Relaxed structures from a DFT study of the aqueous oxidation of the Ge-S bond of GeH2(OH)-SGeH3 (a cluster model of GeS2) by H2O2; 3 further explicit waters, multistep oxidation

They can include metastable forms and fragments. Learned potentials proposed many of the starting structures.

The reactants' complex (2 Ge, 14 H, 6 O and 1 S atoms, singlet), relaxed in B3LYP-D4 in a continuum of water:
23
pbc="F F F"
O -1.261 0.961 -1.249
Ge -0.849 -0.245 -2.537
S 0.901 -1.507 -1.902
Ge -0.073 -2.795 -0.299
O 0.718 2.662 -0.299
O 0.258 3.05 1.012
O 0.937 -0.323 2.432
O -1.339 0.856 1.44
O 2.328 0.622 0.261
H -0.545 1.62 -1.082
H -0.395 0.5 -3.798
H -2.115 -1.096 -2.655
H -0.565 -4.087 -0.971
H 1.038 -3.077 0.721
H -1.233 -2.003 0.316
H 1.394 1.945 -0.097
H -0.385 2.33 1.245
H 0.883 -1.289 2.377
H 0.053 0.001 2.138
H -1.471 0.719 0.467
H -2.222 0.893 1.837
H 1.9 0.263 1.08
H 2.042 0 -0.437

The products' complex (2 Ge, 14 H, 6 O and 1 S atoms, singlet), relaxed in B3LYP-D4 in a continuum of water:
23
pbc="F F F"
O 1.588 -0.376 -0.228
Ge 0.857 -1.787 -1.095
S -1.322 1.56 -0.833
Ge -1.009 1.842 -3.069
O 0.234 1.891 -0.254
O -0.907 -1.77 -0.648
O -1.078 -2.039 2.102
O 0.494 2.062 2.545
O 1.287 -0.617 2.445
H 1.568 -0.509 0.762
H 1.036 -1.485 -2.581
H 1.382 -3.108 -0.536
H -2.403 1.576 -3.658
H 0.036 0.818 -3.534
H -0.534 3.285 -3.298
H -1.038 -2.981 2.325
H 0.776 1.042 -0.299
H -1.082 -2.008 1.115
H 0.988 0.309 2.594
H -0.374 2.207 2.953
H 0.332 2.119 1.578
H 0.456 -1.149 2.422
H -1.287 -0.882 -0.809

An intermediate (2 Ge, 14 H, 6 O and 1 S atoms, singlet), relaxed in B3LYP-D4 in a continuum of water:
23
pbc="F F F"
O 2.631 1.045 -0.028
Ge 1.189 1.794 0.677
S 0.725 0.306 2.474
Ge 0.675 -1.794 1.425
O -0.816 0.612 2.906
O -0.291 0.09 -2.71
O 1.984 -0.663 -1.915
O -2.476 0.737 1.016
O -2.229 -0.608 -1.229
H 2.401 0.379 -0.755
H -0.053 1.747 -0.206
H 1.574 3.082 1.398
H -0.094 -1.607 0.124
H 2.168 -2.088 1.277
H -0.042 -2.614 2.498
H -1.48 0.624 2.097
H -0.286 1.057 -2.76
H 1.044 -0.339 -2.263
H 2.582 -0.59 -2.673
H -2.347 0.2 0.169
H -3.352 0.493 1.351
H -2.082 -1.547 -1.044
H -1.423 -0.315 -1.831

An intermediate (2 Ge, 14 H, 6 O and 1 S atoms, singlet), relaxed in B3LYP-D4 in a continuum of water:
23
pbc="F F F"
O 0.109 1.137 -1.013
Ge 0.86 -0.026 -2.053
S 1.679 -1.837 -0.673
Ge -0.313 -2.762 0.139
O -1.509 0.099 2.47
O 2.39 -1.135 0.619
O 0.917 3.681 -1.187
O 0.964 0.756 1.445
O -2.329 0.93 -0.011
H -1.429 0.972 -0.458
H 2.176 0.443 -2.689
H -0.081 -0.857 -2.941
H -0.514 -3.935 -0.823
H 0.094 -3.158 1.558
H -1.389 -1.684 0.045
H 0.156 0.462 1.933
H 1.516 3.807 -0.437
H -1.63 -0.861 2.535
H 0.635 2.724 -1.127
H 0.616 1.022 0.539
H 1.795 -0.367 1.026
H -2.817 0.244 -0.489
H -1.897 0.344 1.591

An intermediate (2 Ge, 14 H, 6 O and 1 S atoms, singlet), relaxed in B3LYP-D4 in a continuum of water:
23
pbc="F F F"
O 2.609 0.912 -0.226
Ge 1.961 -0.74 -0.414
S 0.784 -1.143 1.576
Ge 0.062 -3.313 1.109
O -0.522 -0.266 1.489
O 0.711 2.767 -0.621
O -1.013 1.48 -2.35
O -2.05 -0.448 -0.717
O -0.38 2.402 1.893
H 1.913 1.61 -0.398
H 0.93 -0.832 -1.541
H 3.14 -1.715 -0.398
H -0.934 -3.566 2.243
H -0.587 -3.25 -0.277
H 1.331 -4.169 1.178
H -1.493 -0.392 0.106
H 0.264 2.731 0.258
H -1.754 2.03 -2.646
H 0.071 2.35 -1.248
H -1.423 0.769 -1.793
H -1.885 -1.339 -1.061
H -0.445 1.416 1.807
H -1.29 2.705 2.031

An intermediate (2 Ge, 14 H, 6 O and 1 S atoms, singlet), relaxed in B3LYP-D4 in a continuum of water:
23
pbc="F F F"
O 2.053 0.791 -3.22
Ge 0.611 1.264 -2.167
S 1.879 1.097 -0.178
Ge 1.901 -1.238 -0.066
O -0.026 -0.063 2.895
O 1.03 1.587 1.05
O -2.807 -0.194 -0.301
O -1.779 -1.753 1.688
O -1.096 1.921 -0.517
H 2.136 -0.171 -3.316
H 0.432 2.724 -2.559
H -0.425 0.169 -2.406
H 2.791 -1.662 -1.24
H 2.525 -1.501 1.308
H 0.45 -1.709 -0.184
H -1.105 -1.174 2.131
H 0.391 0.53 2.215
H -1.726 1.163 -0.415
H -3.696 0.071 -0.02
H -1.26 -2.455 1.266
H -2.469 -0.777 0.427
H -0.527 1.899 0.291
H 0.717 -0.518 3.319

A reactant or product on its own (2 Ge, 6 H, 2 O and 1 S atoms, singlet), relaxed in B3LYP-D4 in a continuum of water:
11
pbc="F F F"
O -0.265 0.973 1.762
Ge 0.53 -0.644 1.785
O -0.136 -1.572 0.349
S 0.559 -1.359 -1.178
Ge -0.545 0.463 -1.965
H 0.125 1.567 1.1
H 2.04 -0.507 1.581
H -0.041 -1.367 3
H -2.05 0.224 -1.768
H -0.138 0.496 -3.447
H -0.078 1.725 -1.219
